Relaxed structures from a DFT study of these cases:
- Pt vacancy in PtAl (P213)
- Al vacancy in PtAl (P213)
- interstitial Pt in PtAl (P213)
- interstitial Al in PtAl (P213)
- Al on Pt's site in PtAl (P213)
- Pt on Al's site in PtAl (P213)

They can include metastable forms and reference structures, such as a clean host or a free molecule. Learned potentials proposed many of the starting structures, and made any amorphous part.

A periodic cell (109 Al and 108 Pt atoms), relaxed in r2SCAN:
217
Lattice="14.6395 0 0 0 14.6395 0 0 0 14.6395" pbc="T T T"
Pt 12.746 4.334 0.546
Al 10.941 2.942 0.631
Al 1.836 3.243 0.698
Al 11.418 8.134 0.72
Pt 0.793 10.549 0.736
Al 1.685 12.989 0.743
Pt 10.455 0.596 0.766
Pt 5.636 0.754 0.757
Pt 0.711 0.908 0.796
Al 6.524 3.206 0.752
Pt 0.75 5.621 0.757
Pt 5.624 5.656 0.771
Pt 10.4 5.744 0.829
Al 1.709 8.088 0.752
Al 6.549 8.091 0.766
Pt 5.627 10.519 0.76
Pt 10.504 10.514 0.765
Al 11.442 12.889 0.763
Al 6.551 12.951 0.761
Al 12.898 0.604 1.637
Al 8.045 0.732 1.694
Al 3.207 0.77 1.684
Pt 4.141 3.212 1.713
Al 3.171 5.645 1.698
Al 8.017 5.681 1.709
Pt 4.119 8.079 1.694
Pt 8.976 8.099 1.706
Pt 13.955 8.224 1.658
Al 3.204 10.528 1.683
Al 8.059 10.515 1.685
Al 12.952 10.555 1.674
Pt 8.981 12.922 1.701
Pt 13.913 12.938 1.667
Pt 4.124 12.959 1.683
Pt 8.855 3.222 1.756
Al 14.078 3.001 1.878
Al 12.831 6.138 1.938
Al 5.654 1.676 3.206
Al 10.507 1.674 3.187
Pt 1.532 4.084 3.151
Pt 6.53 4.144 3.233
Pt 11.459 4.123 3.19
Al 0.747 6.572 3.206
Al 5.614 6.568 3.219
Pt 1.691 9.009 3.205
Pt 6.552 9.003 3.208
Pt 11.456 8.991 3.205
Al 0.766 11.426 3.204
Al 5.633 11.434 3.206
Al 10.511 11.414 3.213
Pt 1.709 13.845 3.186
Pt 11.425 13.843 3.215
Pt 6.554 13.869 3.205
Al 0.88 1.56 3.32
Al 10.462 6.578 3.288
Pt 12.996 1.729 3.972
Pt 3.234 1.694 4.149
Pt 8.07 1.674 4.131
Al 4.09 4.136 4.125
Al 8.992 4.128 4.149
Pt 3.167 6.546 4.127
Al 4.116 8.995 4.13
Al 8.988 9.005 4.135
Al 13.894 9.035 4.148
Pt 3.2 11.434 4.132
Pt 8.068 11.437 4.131
Pt 12.956 11.443 4.126
Al 4.129 13.867 4.126
Al 8.986 13.87 4.125
Al 13.884 13.872 4.109
Pt 8.052 6.568 4.154
Al 13.837 4.182 4.276
Pt 12.966 6.624 4.284
Pt 5.645 0.748 5.639
Pt 10.534 0.753 5.607
Al 1.669 3.196 5.647
Al 6.551 3.197 5.643
Al 11.435 3.182 5.611
Pt 5.628 5.64 5.644
Al 1.685 8.094 5.65
Pt 0.765 10.526 5.65
Pt 5.636 10.516 5.643
Pt 10.512 10.516 5.645
Al 6.561 12.953 5.649
Al 11.441 12.951 5.648
Pt 0.746 0.731 5.674
Pt 10.508 5.629 5.671
Pt 0.775 5.655 5.676
Al 6.55 8.087 5.652
Al 11.416 8.105 5.686
Al 1.686 12.951 5.652
Al 12.943 0.754 6.53
Al 3.212 0.754 6.569
Al 8.085 0.75 6.556
Pt 4.12 3.197 6.564
Pt 9 3.186 6.558
Pt 13.867 3.167 6.581
Al 3.208 5.638 6.569
Al 8.074 5.637 6.573
Al 12.963 5.638 6.63
Pt 4.122 8.073 6.564
Pt 8.99 8.078 6.578
Pt 13.901 8.099 6.598
Al 3.21 10.519 6.566
Al 8.077 10.522 6.566
Al 12.96 10.528 6.568
Pt 4.124 12.955 6.564
Pt 9.007 12.955 6.562
Pt 13.882 12.955 6.56
Al 0.764 1.674 8.094
Al 5.646 1.673 8.072
Al 10.511 1.661 8.054
Pt 1.686 4.123 8.076
Pt 6.56 4.12 8.067
Pt 11.424 4.109 8.064
Al 0.773 6.569 8.105
Al 5.644 6.562 8.08
Al 10.517 6.566 8.094
Pt 1.691 9.011 8.082
Pt 6.564 9.004 8.082
Pt 11.441 9.012 8.093
Al 0.767 11.447 8.086
Al 5.642 11.438 8.082
Al 10.517 11.44 8.084
Pt 1.692 13.88 8.085
Pt 6.564 13.877 8.076
Pt 11.44 13.876 8.068
Pt 12.935 1.646 8.97
Pt 3.21 1.675 8.993
Pt 8.076 1.672 8.992
Al 4.128 4.119 8.991
Al 8.988 4.114 8.989
Al 13.873 4.127 8.964
Pt 3.205 6.567 9.003
Pt 8.076 6.563 9.005
Pt 12.964 6.576 9.006
Al 4.126 9.002 8.998
Al 8.997 8.999 9.007
Al 13.885 9.02 9.004
Pt 3.203 11.443 9.004
Pt 8.076 11.437 9.004
Pt 12.96 11.452 9
Al 4.126 13.87 9.001
Al 8.993 13.868 8.99
Al 13.883 13.876 8.991
Pt 0.766 0.749 10.51
Pt 5.642 0.749 10.508
Pt 10.511 0.726 10.492
Al 1.708 3.186 10.485
Al 6.565 3.195 10.499
Al 11.399 3.17 10.457
Pt 0.765 5.624 10.528
Pt 5.653 5.638 10.507
Pt 10.499 5.641 10.509
Al 1.695 8.092 10.514
Al 6.567 8.083 10.521
Al 11.438 8.085 10.518
Pt 0.768 10.528 10.516
Pt 5.642 10.515 10.516
Pt 10.516 10.515 10.516
Al 11.442 12.946 10.513
Al 1.69 12.963 10.525
Al 6.558 12.954 10.517
Pt 13.858 3.124 11.295
Al 8.074 0.745 11.428
Al 12.952 0.731 11.432
Al 3.21 0.755 11.426
Pt 4.158 3.179 11.421
Pt 8.98 3.174 11.416
Al 8.078 5.642 11.435
Al 3.246 5.663 11.414
Al 12.92 5.662 11.386
Pt 4.138 8.089 11.441
Pt 9.01 8.069 11.45
Pt 13.906 8.103 11.42
Al 3.212 10.53 11.433
Al 8.081 10.512 11.437
Al 12.966 10.53 11.428
Pt 9.002 12.942 11.43
Pt 4.124 12.957 11.447
Pt 13.894 12.961 11.44
Pt 11.335 4.051 12.84
Al 10.501 1.592 12.902
Al 0.766 1.693 12.947
Pt 1.844 4.114 12.895
Pt 6.566 4.115 12.944
Al 0.848 6.618 12.941
Pt 11.438 9.01 12.939
Pt 11.45 13.849 12.948
Al 5.665 1.667 12.951
Al 10.54 6.54 12.979
Al 5.654 6.563 12.953
Pt 1.714 9.027 12.951
Pt 6.565 9.003 12.956
Al 5.64 11.436 12.957
Al 10.513 11.426 12.957
Al 0.779 11.465 12.951
Pt 1.687 13.913 12.974
Pt 6.563 13.874 12.952
Al 14.137 4.249 13.381
Pt 13.028 6.68 13.775
Al 13.909 9.063 13.839
Pt 3.236 1.665 13.865
Pt 8.088 1.675 13.896
Pt 12.956 1.69 13.899
Al 4.19 4.116 13.882
Al 8.946 4.16 13.858
Pt 3.231 6.571 13.89
Pt 8.069 6.58 13.878
Al 4.133 9.006 13.882
Al 8.995 9.001 13.878
Pt 8.067 11.427 13.881
Pt 3.204 11.451 13.88
Pt 12.97 11.456 13.864
Al 8.975 13.834 13.856
Al 4.129 13.871 13.881
Al 13.897 13.908 13.875

A periodic cell (108 Al and 109 Pt atoms), relaxed in r2SCAN:
217
Lattice="14.6395 0 0 0 14.6395 0 0 0 14.6395" pbc="T T T"
Pt 0.906 0.828 0.588
Pt 5.64 0.762 0.746
Pt 10.356 0.766 0.698
Al 11.424 3.205 0.736
Al 1.703 3.275 0.718
Pt 10.503 5.636 0.74
Pt 0.757 5.66 0.746
Al 11.425 8.059 0.746
Pt 0.771 10.498 0.735
Pt 10.489 10.495 0.744
Al 11.365 12.918 0.737
Al 6.554 12.96 0.75
Al 6.553 3.209 0.755
Pt 5.644 5.642 0.752
Al 1.69 8.086 0.76
Al 6.563 8.084 0.756
Pt 5.636 10.516 0.753
Al 1.664 12.976 0.776
Al 12.68 0.704 1.227
Pt 13.811 12.788 1.534
Al 12.93 10.439 1.635
Al 3.248 0.73 1.668
Al 8.03 0.769 1.695
Pt 4.126 3.206 1.693
Pt 8.989 3.196 1.681
Pt 13.865 3.162 1.665
Al 8.079 5.64 1.678
Al 12.965 5.609 1.665
Al 3.229 5.68 1.656
Pt 4.136 8.089 1.68
Pt 8.995 8.069 1.677
Pt 13.874 8.056 1.662
Al 3.206 10.517 1.682
Al 8.071 10.512 1.679
Pt 4.142 12.934 1.669
Pt 8.98 12.945 1.683
Pt 14.206 0.433 2.873
Al 1.213 1.96 3.144
Pt 11.409 4.156 3.148
Al 5.694 1.674 3.191
Al 10.511 1.658 3.196
Pt 6.571 4.128 3.195
Pt 1.742 4.283 3.206
Al 0.745 6.61 3.208
Al 5.649 6.566 3.199
Al 10.503 6.553 3.194
Pt 1.694 8.999 3.202
Pt 6.572 8.999 3.197
Pt 11.411 8.964 3.18
Al 0.772 11.391 3.17
Al 5.653 11.425 3.203
Al 10.504 11.431 3.189
Pt 6.584 13.862 3.206
Pt 11.477 13.865 3.215
Pt 1.852 13.734 3.268
Pt 8.094 1.678 4.135
Al 4.156 4.144 4.13
Al 8.993 4.125 4.122
Al 13.883 4.128 4.098
Pt 12.944 6.546 4.118
Pt 3.217 6.593 4.138
Pt 8.071 6.565 4.127
Al 13.888 8.946 4.114
Al 4.139 8.996 4.124
Al 8.996 8.992 4.121
Pt 12.9 11.284 4.099
Pt 8.084 11.435 4.127
Al 4.201 13.835 4.15
Al 9.03 13.864 4.114
Pt 3.356 1.659 4.18
Pt 3.236 11.406 4.153
Pt 12.721 1.919 4.359
Al 13.935 13.427 4.4
Pt 0.775 0.775 5.602
Al 1.704 3.215 5.644
Al 6.559 3.198 5.639
Pt 5.645 5.645 5.643
Pt 0.759 5.65 5.636
Pt 10.495 5.668 5.644
Al 1.685 8.086 5.649
Al 6.564 8.083 5.645
Al 11.441 8.08 5.638
Pt 0.747 10.514 5.646
Pt 5.645 10.51 5.647
Pt 10.513 10.502 5.643
Pt 5.675 0.74 5.668
Pt 10.483 0.708 5.671
Al 11.349 3.291 5.731
Al 1.722 12.937 5.715
Al 6.58 12.945 5.655
Al 11.435 12.935 5.655
Al 3.209 0.749 6.575
Al 8.086 0.754 6.577
Al 12.981 0.756 6.568
Pt 4.138 3.203 6.567
Pt 8.971 3.204 6.584
Pt 13.932 3.231 6.596
Al 3.206 5.646 6.559
Al 12.958 5.647 6.565
Al 8.072 5.652 6.567
Pt 4.13 8.075 6.571
Pt 9.002 8.081 6.57
Pt 13.884 8.069 6.568
Al 3.21 10.507 6.574
Al 8.08 10.516 6.565
Al 12.95 10.484 6.584
Pt 4.145 12.943 6.591
Pt 9.004 12.939 6.576
Pt 13.874 12.898 6.723
Al 0.775 1.674 8.049
Al 5.647 1.681 8.083
Al 10.515 1.682 8.086
Pt 1.7 4.136 8.076
Pt 6.558 4.13 8.077
Pt 11.436 4.144 8.108
Al 0.762 6.56 8.08
Al 5.639 6.562 8.087
Al 10.513 6.568 8.092
Pt 1.688 8.996 8.082
Pt 6.564 9.002 8.08
Pt 11.436 8.995 8.085
Al 0.784 11.411 8.119
Al 5.649 11.431 8.091
Al 10.521 11.433 8.086
Pt 1.694 13.883 8.1
Pt 6.571 13.877 8.084
Pt 11.443 13.88 8.09
Pt 3.204 1.687 8.995
Pt 8.075 1.687 9.009
Pt 12.961 1.695 8.985
Al 4.123 4.125 9
Al 8.987 4.127 9.008
Al 13.885 4.137 8.993
Pt 3.198 6.569 9.003
Pt 8.073 6.567 9.007
Pt 12.952 6.569 9.005
Al 4.124 8.995 9.003
Al 8.993 9 9.002
Al 13.88 8.991 9.006
Pt 3.208 11.437 9.017
Pt 8.076 11.441 9.009
Pt 12.942 11.422 9.033
Al 4.128 13.878 9.009
Al 8.999 13.878 9
Al 13.871 13.894 9.049
Pt 0.778 0.766 10.495
Pt 5.64 0.757 10.508
Pt 10.511 0.756 10.509
Al 1.694 3.215 10.499
Al 6.556 3.205 10.515
Al 11.442 3.199 10.52
Pt 0.763 5.644 10.509
Pt 5.638 5.64 10.516
Pt 10.509 5.637 10.521
Al 1.684 8.077 10.524
Al 6.559 8.081 10.521
Al 11.434 8.075 10.523
Pt 0.76 10.503 10.529
Pt 5.634 10.512 10.521
Pt 10.509 10.509 10.515
Al 1.68 12.949 10.526
Al 6.556 12.956 10.517
Al 11.43 12.955 10.526
Al 3.215 0.763 11.426
Al 8.074 0.759 11.431
Al 12.965 0.751 11.386
Pt 4.129 3.207 11.435
Pt 8.995 3.203 11.434
Pt 13.9 3.229 11.404
Al 8.078 5.647 11.44
Al 12.958 5.643 11.432
Al 3.208 5.651 11.43
Pt 4.127 8.081 11.446
Pt 9 8.076 11.442
Pt 13.883 8.068 11.439
Al 3.202 10.519 11.447
Al 8.076 10.515 11.435
Al 12.956 10.501 11.436
Pt 13.877 12.946 11.439
Pt 4.123 12.953 11.443
Pt 8.997 12.951 11.436
Al 0.805 1.71 12.879
Al 5.643 1.684 12.941
Al 10.495 1.69 12.924
Pt 6.565 4.131 12.949
Pt 11.437 4.127 12.942
Pt 1.696 4.151 12.934
Al 10.505 11.43 12.947
Pt 1.705 13.869 12.938
Pt 6.55 13.88 12.943
Al 0.761 6.569 12.952
Al 5.644 6.564 12.955
Al 10.514 6.56 12.956
Pt 1.687 9.003 12.956
Pt 6.559 9.006 12.952
Pt 11.433 8.995 12.95
Al 0.758 11.434 12.957
Al 5.633 11.437 12.959
Pt 11.433 13.892 12.954
Pt 12.981 1.74 13.724
Pt 3.233 1.713 13.843
Pt 12.926 11.403 13.846
Al 13.909 13.868 13.831
Pt 8.047 1.698 13.862
Al 4.133 4.134 13.87
Al 8.993 4.119 13.873
Al 13.891 4.136 13.871
Pt 3.203 6.577 13.871
Pt 8.071 6.563 13.881
Pt 12.952 6.555 13.875
Al 4.121 9.007 13.877
Al 8.989 8.99 13.871
Al 13.876 8.986 13.865
Pt 3.192 11.447 13.887
Pt 8.062 11.431 13.876
Al 4.122 13.881 13.873
Al 8.96 13.856 13.851

A periodic cell (107 Al and 108 Pt atoms), relaxed in r2SCAN:
215
Lattice="14.6395 0 0 0 14.6395 0 0 0 14.6395" pbc="T T T"
Pt 0.76 0.76 0.76
Pt 5.635 0.762 0.762
Pt 10.521 0.752 0.756
Al 1.699 3.211 0.796
Al 6.552 3.205 0.78
Al 11.442 3.202 0.758
Pt 0.762 5.635 0.762
Pt 5.635 5.632 0.767
Pt 10.519 5.637 0.756
Al 1.685 8.077 0.767
Al 6.555 8.074 0.767
Al 11.442 8.08 0.763
Pt 0.756 10.521 0.752
Pt 5.636 10.517 0.758
Pt 10.515 10.515 0.757
Al 1.683 12.966 0.759
Al 6.557 12.966 0.767
Al 11.437 12.959 0.761
Al 3.211 0.796 1.699
Al 8.077 0.767 1.685
Al 12.966 0.759 1.683
Pt 4.132 3.218 1.693
Pt 9.02 3.192 1.673
Pt 13.881 3.189 1.681
Al 8.081 5.641 1.682
Al 12.968 5.639 1.68
Pt 4.122 8.072 1.691
Pt 9.005 8.075 1.687
Pt 13.888 8.074 1.688
Al 3.204 10.524 1.682
Al 8.078 10.52 1.682
Al 12.961 10.518 1.679
Pt 4.123 12.967 1.689
Pt 9.002 12.958 1.686
Pt 13.882 12.954 1.68
Al 3.224 5.614 1.753
Al 0.796 1.699 3.211
Al 10.524 1.682 3.204
Al 5.614 1.753 3.224
Pt 1.693 4.132 3.218
Pt 11.447 4.125 3.196
Pt 6.599 4.162 3.192
Al 5.598 6.517 3.229
Al 0.78 6.552 3.205
Al 10.52 6.559 3.203
Pt 1.673 9.02 3.192
Pt 6.557 8.998 3.191
Pt 11.443 9.006 3.197
Al 0.758 11.442 3.202
Al 5.641 11.446 3.201
Al 10.518 11.441 3.202
Pt 1.681 13.881 3.189
Pt 6.555 13.904 3.197
Pt 11.445 13.885 3.198
Pt 3.218 1.693 4.132
Pt 8.072 1.691 4.122
Pt 12.967 1.689 4.123
Al 8.994 4.119 4.117
Al 13.9 4.12 4.113
Pt 8.069 6.569 4.129
Pt 12.957 6.562 4.123
Al 4.117 8.994 4.119
Al 8.993 9 4.118
Al 13.878 8.998 4.122
Pt 3.196 11.447 4.125
Pt 8.073 11.447 4.123
Pt 12.955 11.446 4.124
Al 4.113 13.9 4.12
Al 8.993 13.886 4.119
Al 13.885 13.885 4.119
Pt 3.192 6.599 4.162
Pt 0.762 0.762 5.635
Pt 5.632 0.767 5.635
Pt 10.517 0.758 5.636
Al 1.753 3.224 5.614
Al 6.517 3.229 5.598
Al 11.446 3.201 5.641
Pt 0.767 5.635 5.632
Pt 5.606 5.606 5.606
Pt 10.516 5.633 5.636
Al 1.682 8.081 5.641
Al 6.544 8.065 5.632
Al 11.437 8.076 5.64
Pt 0.756 10.519 5.637
Pt 5.636 10.516 5.633
Pt 10.514 10.513 5.636
Al 1.68 12.968 5.639
Al 6.556 12.968 5.635
Al 11.437 12.961 5.64
Al 3.229 5.598 6.517
Al 8.065 5.632 6.544
Al 3.205 0.78 6.552
Al 8.074 0.767 6.555
Al 12.966 0.767 6.557
Pt 4.162 3.192 6.599
Pt 8.998 3.191 6.557
Pt 13.904 3.197 6.555
Al 12.968 5.635 6.556
Pt 4.129 8.069 6.569
Pt 8.997 8.071 6.559
Pt 13.885 8.072 6.564
Al 3.203 10.52 6.559
Al 8.077 10.518 6.557
Al 12.96 10.518 6.559
Pt 4.123 12.957 6.562
Pt 9.003 12.956 6.563
Pt 13.881 12.955 6.564
Al 0.767 1.685 8.077
Al 5.641 1.682 8.081
Al 10.52 1.682 8.078
Pt 1.691 4.122 8.072
Pt 6.569 4.129 8.069
Pt 11.447 4.123 8.073
Al 5.632 6.544 8.065
Al 0.767 6.555 8.074
Al 10.518 6.557 8.077
Pt 1.687 9.005 8.075
Pt 6.559 8.997 8.071
Pt 11.443 9.001 8.075
Al 0.763 11.442 8.08
Al 5.64 11.437 8.076
Al 10.52 11.439 8.078
Pt 1.688 13.888 8.074
Pt 6.564 13.885 8.072
Pt 11.446 13.885 8.074
Pt 3.192 1.673 9.02
Pt 8.075 1.687 9.005
Pt 12.958 1.686 9.002
Al 4.119 4.117 8.994
Al 9 4.118 8.993
Al 13.886 4.119 8.993
Pt 3.191 6.557 8.998
Pt 8.071 6.559 8.997
Pt 12.956 6.563 9.003
Al 4.118 8.993 9
Al 8.995 8.995 8.995
Al 13.881 8.996 8.999
Pt 3.197 11.443 9.006
Pt 8.075 11.443 9.001
Pt 12.955 11.443 9.004
Al 4.122 13.878 8.998
Al 8.999 13.881 8.996
Al 13.882 13.88 8.997
Pt 0.752 0.756 10.521
Pt 5.637 0.756 10.519
Pt 10.515 0.757 10.515
Al 1.682 3.204 10.524
Al 6.559 3.203 10.52
Al 11.441 3.202 10.518
Pt 0.758 5.636 10.517
Pt 5.633 5.636 10.516
Pt 10.513 5.636 10.514
Al 1.682 8.078 10.52
Al 6.557 8.077 10.518
Al 11.439 8.078 10.52
Pt 0.757 10.515 10.515
Pt 5.636 10.514 10.513
Pt 10.513 10.513 10.513
Al 1.679 12.961 10.518
Al 6.559 12.96 10.518
Al 11.437 12.959 10.517
Al 3.202 0.758 11.442
Al 8.08 0.763 11.442
Al 12.959 0.761 11.437
Pt 4.125 3.196 11.447
Pt 9.006 3.197 11.443
Pt 13.885 3.198 11.445
Al 3.201 5.641 11.446
Al 8.076 5.64 11.437
Al 12.961 5.64 11.437
Pt 4.123 8.073 11.447
Pt 9.001 8.075 11.443
Pt 13.885 8.074 11.446
Al 3.202 10.518 11.441
Al 8.078 10.52 11.439
Al 12.959 10.517 11.437
Pt 4.124 12.955 11.446
Pt 9.004 12.955 11.443
Pt 13.882 12.953 11.443
Al 0.759 1.683 12.966
Al 5.639 1.68 12.968
Al 10.518 1.679 12.961
Pt 1.689 4.123 12.967
Pt 6.562 4.123 12.957
Pt 11.446 4.124 12.955
Al 0.767 6.557 12.966
Al 5.635 6.556 12.968
Al 10.518 6.559 12.96
Pt 1.686 9.002 12.958
Pt 6.563 9.003 12.956
Pt 11.443 9.004 12.955
Al 0.761 11.437 12.959
Al 5.64 11.437 12.961
Al 10.517 11.437 12.959
Pt 1.68 13.882 12.954
Pt 6.564 13.881 12.955
Pt 11.443 13.882 12.953
Pt 3.189 1.681 13.881
Pt 8.074 1.688 13.888
Pt 12.954 1.68 13.882
Al 4.12 4.113 13.9
Al 8.998 4.122 13.878
Al 13.885 4.119 13.885
Pt 3.197 6.555 13.904
Pt 8.072 6.564 13.885
Pt 12.955 6.564 13.881
Al 4.119 8.993 13.886
Al 8.996 8.999 13.881
Al 13.88 8.997 13.882
Pt 3.198 11.445 13.885
Pt 8.074 11.446 13.885
Pt 12.953 11.443 13.882
Al 4.119 13.885 13.885
Al 8.997 13.882 13.88
Al 13.88 13.88 13.88

A periodic cell (108 Al and 107 Pt atoms), relaxed in r2SCAN:
215
Lattice="14.6395 0 0 0 14.6395 0 0 0 14.6395" pbc="T T T"
Pt 5.645 0.762 0.748
Al 1.636 13.004 0.731
Pt 10.514 0.754 0.752
Al 1.664 3.224 0.758
Al 6.562 3.205 0.758
Al 11.453 3.193 0.765
Pt 0.748 5.645 0.762
Pt 5.632 5.635 0.754
Pt 10.516 5.633 0.755
Al 1.678 8.085 0.762
Al 6.558 8.082 0.761
Al 11.439 8.081 0.76
Pt 0.752 10.514 0.754
Pt 5.633 10.516 0.758
Pt 10.52 10.518 0.753
Al 6.556 12.962 0.758
Al 11.449 12.965 0.761
Al 13.004 0.731 1.636
Al 3.224 0.758 1.664
Al 8.085 0.762 1.678
Pt 13.943 3.116 1.685
Pt 4.121 3.195 1.679
Pt 9.005 3.199 1.682
Al 3.198 5.644 1.68
Al 8.079 5.642 1.678
Al 12.964 5.636 1.68
Pt 4.121 8.077 1.684
Pt 9.005 8.076 1.682
Pt 13.88 8.077 1.686
Al 3.19 10.524 1.678
Al 8.081 10.521 1.676
Al 12.963 10.524 1.679
Pt 4.118 12.95 1.675
Pt 9.004 12.957 1.681
Pt 13.916 12.99 1.675
Pt 1.685 13.943 3.116
Al 0.758 1.664 3.224
Al 5.644 1.68 3.198
Al 10.524 1.678 3.19
Pt 1.679 4.121 3.195
Pt 6.561 4.123 3.194
Pt 11.458 4.124 3.185
Al 0.758 6.562 3.205
Al 5.641 6.563 3.2
Al 10.52 6.559 3.2
Pt 1.682 9.005 3.199
Pt 6.563 9.006 3.196
Pt 11.443 9.002 3.195
Al 5.636 11.442 3.199
Al 10.524 11.44 3.195
Al 0.765 11.453 3.193
Pt 6.562 13.884 3.192
Pt 11.443 13.886 3.19
Pt 3.195 1.679 4.121
Pt 8.077 1.684 4.121
Pt 12.95 1.675 4.118
Al 4.117 4.117 4.117
Al 8.999 4.12 4.117
Al 13.875 4.114 4.115
Pt 3.194 6.561 4.123
Pt 8.075 6.566 4.123
Pt 12.956 6.564 4.125
Al 4.117 8.999 4.12
Al 8.999 9.001 4.119
Al 13.876 9.003 4.119
Pt 8.076 11.445 4.121
Pt 3.185 11.458 4.124
Pt 12.957 11.455 4.112
Al 4.115 13.875 4.114
Al 9 13.88 4.116
Al 13.892 13.89 4.099
Pt 0.762 0.748 5.645
Pt 5.635 0.754 5.632
Pt 10.516 0.758 5.633
Al 1.68 3.198 5.644
Al 6.563 3.2 5.641
Al 11.442 3.199 5.636
Pt 0.754 5.632 5.635
Pt 5.633 5.633 5.633
Pt 10.517 5.632 5.63
Al 1.678 8.079 5.642
Al 6.558 8.081 5.641
Al 11.44 8.08 5.64
Pt 0.755 10.516 5.633
Pt 5.63 10.517 5.632
Pt 10.522 10.518 5.631
Al 1.68 12.964 5.636
Al 6.56 12.96 5.639
Al 11.443 12.964 5.636
Al 3.205 0.758 6.562
Al 8.082 0.761 6.558
Al 12.962 0.758 6.556
Pt 4.123 3.194 6.561
Pt 9.006 3.196 6.563
Pt 13.884 3.192 6.562
Al 3.2 5.641 6.563
Al 8.081 5.641 6.558
Al 12.96 5.639 6.56
Pt 4.123 8.075 6.566
Pt 9.006 8.076 6.563
Pt 13.883 8.076 6.566
Al 3.2 10.52 6.559
Al 8.082 10.52 6.556
Al 12.961 10.523 6.558
Pt 4.125 12.956 6.564
Pt 9.006 12.955 6.561
Pt 13.888 12.956 6.556
Al 0.762 1.678 8.085
Al 5.642 1.678 8.079
Al 10.521 1.676 8.081
Pt 1.684 4.121 8.077
Pt 6.566 4.123 8.075
Pt 11.445 4.121 8.076
Al 0.761 6.558 8.082
Al 5.641 6.558 8.081
Al 10.52 6.556 8.082
Pt 1.682 9.005 8.076
Pt 6.563 9.006 8.076
Pt 11.443 9.003 8.076
Al 0.76 11.439 8.081
Al 5.64 11.44 8.08
Al 10.521 11.439 8.081
Pt 1.686 13.88 8.077
Pt 6.566 13.883 8.076
Pt 11.447 13.882 8.075
Pt 3.199 1.682 9.005
Pt 8.076 1.682 9.005
Pt 12.957 1.681 9.004
Al 4.12 4.117 8.999
Al 9.001 4.119 8.999
Al 13.88 4.116 9
Pt 3.196 6.563 9.006
Pt 8.076 6.563 9.006
Pt 12.955 6.561 9.006
Al 4.119 8.999 9.001
Al 9 9 9
Al 13.877 8.999 9.002
Pt 3.195 11.443 9.002
Pt 8.076 11.443 9.003
Pt 12.956 11.445 9.003
Al 4.119 13.876 9.003
Al 9.002 13.877 8.999
Al 13.88 13.874 9.002
Pt 0.754 0.752 10.514
Pt 5.633 0.755 10.516
Pt 10.518 0.753 10.52
Al 1.678 3.19 10.524
Al 6.559 3.2 10.52
Al 11.44 3.195 10.524
Pt 0.758 5.633 10.516
Pt 5.632 5.63 10.517
Pt 10.518 5.631 10.522
Al 1.676 8.081 10.521
Al 6.556 8.082 10.52
Al 11.439 8.081 10.521
Pt 0.753 10.52 10.518
Pt 5.631 10.522 10.518
Pt 10.52 10.52 10.52
Al 1.679 12.963 10.524
Al 6.558 12.961 10.523
Al 11.447 12.963 10.529
Al 8.081 0.76 11.439
Al 12.965 0.761 11.449
Pt 9.002 3.195 11.443
Pt 13.886 3.19 11.443
Al 3.199 5.636 11.442
Al 8.08 5.64 11.44
Al 12.964 5.636 11.443
Pt 4.121 8.076 11.445
Pt 9.003 8.076 11.443
Pt 13.882 8.075 11.447
Al 3.195 10.524 11.44
Al 8.081 10.521 11.439
Al 12.963 10.529 11.447
Pt 9.003 12.956 11.445
Al 3.193 0.765 11.453
Pt 4.124 3.185 11.458
Pt 4.112 12.957 11.455
Pt 13.892 12.965 11.463
Pt 1.675 4.118 12.95
Al 0.731 1.636 13.004
Al 5.636 1.68 12.964
Al 10.524 1.679 12.963
Pt 6.564 4.125 12.956
Pt 11.455 4.112 12.957
Al 0.758 6.556 12.962
Al 5.639 6.56 12.96
Al 10.523 6.558 12.961
Pt 1.681 9.004 12.957
Pt 6.561 9.006 12.955
Pt 11.445 9.003 12.956
Al 0.761 11.449 12.965
Al 5.636 11.443 12.964
Al 10.529 11.447 12.963
Pt 1.675 13.916 12.99
Pt 6.556 13.888 12.956
Pt 11.463 13.892 12.965
Pt 3.116 1.685 13.943
Pt 8.077 1.686 13.88
Pt 12.99 1.675 13.916
Al 4.114 4.115 13.875
Al 9.003 4.119 13.876
Al 13.89 4.099 13.892
Pt 3.192 6.562 13.884
Pt 8.076 6.566 13.883
Pt 12.956 6.556 13.888
Al 4.116 9 13.88
Al 8.999 9.002 13.877
Al 13.874 9.002 13.88
Pt 3.19 11.443 13.886
Pt 8.075 11.447 13.882
Pt 12.965 11.463 13.892
Al 4.099 13.892 13.89
Al 9.002 13.88 13.874
Al 13.94 13.94 13.94
